Relaxed structures: Fd-3m C(110) on C2/m BaBiO3(111)

6 cells of C(110) on 1 of BaBiO3(111), with [1-1-1] along [1-10]; the film is strained by +0.1% and −0.6% in the plane and +0.2% along its normal. The learned potential PET-MAD placed the film on the substrate, for up to three pairs of terminations. DFT then relaxed up to 6 Å on each side of the interface, with the rest of the substrate held and the rest of the film rigid, and the same atoms of each slab alone.

The interface (Ba16Bi16C132H12O48), relaxed in r2SCAN+rVV10:
224
Lattice="6.1297 0 0 0.0374 8.7178 0 0 0 51.84" pbc="T T F"
O 1.427 4.092 6.568
O 4.74 4.223 6.763
Ba 6.054 2.254 7.686
Bi 3.014 4.151 7.785
Ba 0.032 6.036 7.797
Bi 3.045 8.529 7.848
O 3.19 2.045 8.094
O 2.83 6.242 8.172
O 4.965 8.451 8.635
O 1.217 3.911 9.29
O 1.943 8.624 9.627
O 4.282 4.214 9.661
O 0.09 6.272 10.658
Bi 6.07 8.513 10.807
Ba 2.95 2.059 10.87
Bi 6.023 4.182 10.899
Ba 2.949 6.283 10.873
O 5.821 2.095 11.074
O 1.617 4.171 12.104
O 4.225 8.228 12.246
O 4.783 4.508 12.571
O 1.262 8.565 12.712
O 3.197 1.941 13.69
Ba 6.014 1.996 13.921
Bi 2.973 4.204 13.947
Bi 2.992 8.563 13.947
Ba 6.062 6.412 13.973
O 2.749 6.466 14.204
O 4.723 8.56 15.182
O 1.164 3.9 15.323
O 1.721 0.18 15.648
O 4.33 4.237 15.79
O 0.173 6.331 16.767
Bi 6.06 4.235 17.024
Ba 2.99 6.386 16.998
Bi 6.079 8.594 17.024
Ba 3.001 2.084 17.05
O 5.818 2.139 17.282
O 1.661 4.233 18.259
O 4.269 8.29 18.401
O 4.827 4.57 18.726
O 1.306 8.627 18.867
O 3.241 2.003 19.844
Ba 6.058 2.058 20.076
Bi 3.017 4.266 20.102
Ba 6.106 6.474 20.128
Bi 3.036 8.625 20.102
O 2.793 6.528 20.359
O 4.767 8.622 21.337
O 1.208 3.962 21.478
O 1.765 0.242 21.803
O 4.374 4.299 21.944
O 0.217 6.393 22.922
Ba 3.045 2.146 23.205
Bi 6.104 4.297 23.179
Ba 3.034 6.447 23.153
Bi 6.123 8.656 23.179
O 5.862 2.201 23.436
O 1.705 4.295 24.414
O 4.314 8.351 24.555
O 4.871 4.632 24.88
O 1.35 8.689 25.021
O 3.288 2.023 26.094
Bi 3.063 8.658 26.23
Ba 0.012 2.118 26.256
Bi 3.058 4.366 26.255
Ba 6.135 6.55 26.306
O 2.776 6.563 26.382
O 4.651 8.476 27.621
O 1.341 4.035 27.718
O 1.709 0.22 27.903
O 4.32 4.591 28.21
O 5.693 2.135 28.865
O 0.382 6.459 28.913
Ba 3.097 2.187 29.086
Ba 2.994 6.687 29.185
Bi 6.097 4.373 29.329
Bi 6.098 0.077 29.361
O 4.094 8.561 30.782
O 1.571 1.081 30.897
C 3.668 0.457 31.944
C 2.091 0.435 31.983
C 4.267 1.852 32.088
C 2.226 4.707 32.143
C 1.562 7.755 32.142
C 5.674 1.99 32.186
C 0.19 3.282 32.163
C 1.604 3.411 32.195
C 3.632 4.875 32.181
C 4.258 6.17 32.191
C 5.663 6.302 32.167
C 0.165 7.594 32.163
C 0.127 1.131 33.238
C 2.186 2.563 33.246
C 3.691 2.616 33.241
C 4.229 4.03 33.243
C 0.135 5.49 33.246
C 1.632 5.549 33.238
C 2.166 6.97 33.237
C 3.664 7.028 33.238
C 4.189 8.444 33.247
C 5.704 8.465 33.223
C 1.642 1.15 33.28
C 5.727 4.09 33.255
C 2.14 0.431 34.528
C 3.671 0.441 34.521
C 4.197 1.886 34.527
C 5.722 1.891 34.532
C 0.117 3.336 34.532
C 1.648 3.339 34.53
C 2.165 4.793 34.522
C 3.693 4.798 34.525
C 4.207 6.251 34.526
C 5.737 6.251 34.527
C 0.121 7.7 34.522
C 1.649 7.704 34.53
C 0.101 1.162 35.782
C 1.633 1.162 35.782
C 2.15 2.615 35.782
C 3.683 2.615 35.782
C 4.2 4.068 35.782
C 5.732 4.068 35.782
C 0.119 5.521 35.782
C 1.652 5.521 35.782
C 2.169 6.974 35.782
C 3.702 6.974 35.782
C 4.218 8.427 35.782
C 5.751 8.427 35.782
C 2.141 0.435 37.043
C 3.674 0.436 37.043
C 4.19 1.888 37.043
C 5.723 1.888 37.043
C 0.11 3.341 37.043
C 1.643 3.341 37.043
C 2.159 4.794 37.043
C 3.692 4.795 37.043
C 4.209 6.247 37.043
C 5.742 6.247 37.043
C 0.129 7.7 37.043
C 1.661 7.7 37.043
C 0.101 1.162 38.303
C 1.633 1.162 38.303
C 2.15 2.615 38.303
C 3.683 2.615 38.303
C 4.2 4.068 38.303
C 5.732 4.068 38.303
C 0.119 5.521 38.303
C 1.652 5.521 38.303
C 2.169 6.974 38.303
C 3.702 6.974 38.303
C 4.218 8.427 38.303
C 5.751 8.427 38.303
C 2.141 0.435 39.563
C 3.674 0.436 39.563
C 4.19 1.888 39.563
C 5.723 1.888 39.563
C 0.11 3.341 39.563
C 1.643 3.341 39.563
C 2.159 4.794 39.563
C 3.692 4.795 39.563
C 4.209 6.247 39.563
C 5.742 6.247 39.563
C 0.129 7.7 39.563
C 1.661 7.7 39.563
C 0.101 1.162 40.824
C 1.633 1.162 40.824
C 2.15 2.615 40.824
C 3.683 2.615 40.824
C 4.2 4.068 40.824
C 5.732 4.068 40.824
C 0.119 5.521 40.824
C 1.652 5.521 40.824
C 2.169 6.974 40.824
C 3.702 6.974 40.824
C 4.218 8.427 40.824
C 5.751 8.427 40.824
C 2.141 0.435 42.078
C 3.674 0.435 42.078
C 4.19 1.888 42.078
C 5.724 1.888 42.078
C 0.11 3.341 42.078
C 1.643 3.34 42.078
C 2.159 4.794 42.078
C 3.693 4.793 42.078
C 4.209 6.247 42.078
C 5.742 6.246 42.078
C 0.129 7.7 42.078
C 1.662 7.699 42.078
C 0.102 1.159 43.334
C 1.632 1.164 43.335
C 2.152 2.612 43.334
C 3.682 2.617 43.335
C 4.201 4.065 43.334
C 5.731 4.07 43.335
C 0.121 5.518 43.334
C 1.651 5.523 43.335
C 2.171 6.971 43.334
C 3.7 6.976 43.335
C 4.22 8.424 43.334
C 5.75 8.428 43.335
C 2.15 0.42 44.564
C 3.665 0.45 44.564
C 4.2 1.873 44.564
C 5.715 1.903 44.564
C 0.12 3.326 44.564
C 1.634 3.356 44.564
C 2.169 4.779 44.564
C 3.684 4.809 44.564
C 4.219 6.232 44.564
C 5.733 6.262 44.564
C 0.138 7.685 44.564
C 1.653 7.715 44.564
H 1.803 0.911 45.474
H 6.064 1.412 45.473
H 3.852 2.364 45.474
H 1.984 2.865 45.473
H 5.901 3.817 45.474
H 4.034 4.318 45.473
H 1.821 5.27 45.474
H 6.083 5.771 45.473
H 3.871 6.723 45.474
H 2.003 7.223 45.473
H 5.92 8.175 45.474
H 4.052 8.676 45.473

The strained slab of Fd-3m C(110) alone (C132H12), relaxed in r2SCAN+rVV10:
144
Lattice="6.1297 0 0 0.0374 8.7178 0 0 0 26.88" pbc="T T F"
C 2.187 0.427 6.794
C 3.602 0.597 6.794
C 4.236 1.879 6.795
C 5.651 2.052 6.797
C 0.156 3.333 6.797
C 1.57 3.506 6.796
C 2.208 4.785 6.796
C 3.622 4.958 6.798
C 4.258 6.238 6.798
C 5.672 6.411 6.797
C 0.175 7.693 6.796
C 1.59 7.864 6.794
C 0.106 1.211 7.853
C 1.6 1.267 7.852
C 2.157 2.663 7.852
C 3.651 2.719 7.853
C 4.207 4.116 7.854
C 5.702 4.175 7.854
C 0.127 5.572 7.855
C 1.621 5.628 7.851
C 2.177 7.025 7.851
C 3.671 7.079 7.854
C 4.226 8.476 7.853
C 5.72 8.532 7.854
C 2.13 0.511 9.147
C 3.659 0.516 9.147
C 4.181 1.964 9.148
C 5.709 1.968 9.147
C 0.1 3.416 9.147
C 1.629 3.42 9.145
C 2.147 4.869 9.145
C 3.677 4.875 9.147
C 4.199 6.322 9.147
C 5.728 6.329 9.148
C 0.12 7.776 9.147
C 1.649 7.78 9.146
C 0.089 1.24 10.401
C 1.622 1.24 10.401
C 2.138 2.693 10.401
C 3.671 2.693 10.401
C 4.188 4.146 10.401
C 5.72 4.146 10.401
C 0.107 5.598 10.401
C 1.64 5.599 10.401
C 2.157 7.051 10.401
C 3.69 7.052 10.401
C 4.206 8.504 10.401
C 5.739 8.505 10.401
C 2.129 0.513 11.661
C 3.662 0.513 11.662
C 4.178 1.966 11.661
C 5.711 1.966 11.662
C 0.098 3.419 11.661
C 1.631 3.419 11.662
C 2.147 4.872 11.661
C 3.68 4.872 11.662
C 4.197 6.325 11.661
C 5.73 6.325 11.662
C 0.117 7.778 11.661
C 1.65 7.778 11.662
C 0.089 1.24 12.922
C 1.622 1.24 12.922
C 2.138 2.693 12.922
C 3.671 2.693 12.922
C 4.188 4.146 12.922
C 5.72 4.146 12.922
C 0.107 5.598 12.922
C 1.64 5.599 12.922
C 2.157 7.051 12.922
C 3.69 7.052 12.922
C 4.206 8.504 12.922
C 5.739 8.505 12.922
C 2.129 0.513 14.182
C 3.662 0.513 14.182
C 4.178 1.966 14.182
C 5.711 1.966 14.182
C 0.098 3.419 14.182
C 1.631 3.419 14.182
C 2.147 4.872 14.182
C 3.68 4.872 14.182
C 4.197 6.325 14.182
C 5.73 6.325 14.182
C 0.117 7.778 14.182
C 1.65 7.778 14.182
C 0.089 1.24 15.442
C 1.622 1.24 15.443
C 2.138 2.693 15.442
C 3.671 2.693 15.443
C 4.188 4.146 15.442
C 5.72 4.146 15.443
C 0.107 5.598 15.442
C 1.64 5.599 15.443
C 2.157 7.051 15.442
C 3.69 7.052 15.443
C 4.206 8.504 15.442
C 5.739 8.505 15.443
C 2.129 0.513 16.697
C 3.662 0.512 16.697
C 4.178 1.966 16.697
C 5.712 1.965 16.697
C 0.098 3.419 16.697
C 1.631 3.418 16.697
C 2.147 4.872 16.697
C 3.681 4.871 16.697
C 4.197 6.325 16.697
C 5.73 6.324 16.697
C 0.117 7.778 16.697
C 1.65 7.777 16.697
C 0.09 1.237 17.953
C 1.62 1.242 17.954
C 2.14 2.69 17.953
C 3.669 2.694 17.954
C 4.189 4.143 17.953
C 5.719 4.147 17.954
C 0.109 5.596 17.953
C 1.639 5.6 17.954
C 2.159 7.049 17.953
C 3.688 7.053 17.954
C 4.208 8.502 17.953
C 5.738 8.506 17.954
C 2.138 0.498 19.183
C 3.653 0.528 19.183
C 4.188 1.951 19.183
C 5.702 1.981 19.183
C 0.108 3.404 19.183
C 1.622 3.434 19.183
C 2.157 4.857 19.183
C 3.672 4.887 19.183
C 4.207 6.31 19.183
C 5.721 6.34 19.183
C 0.126 7.763 19.183
C 1.641 7.792 19.183
H 4.003 0.036 20.092
H 1.79 0.988 20.093
H 6.052 1.49 20.092
H 3.84 2.442 20.093
H 1.972 2.942 20.092
H 5.889 3.894 20.093
H 4.021 4.395 20.092
H 1.809 5.347 20.093
H 6.071 5.848 20.092
H 3.859 6.8 20.093
H 1.991 7.301 20.092
H 5.908 8.253 20.093
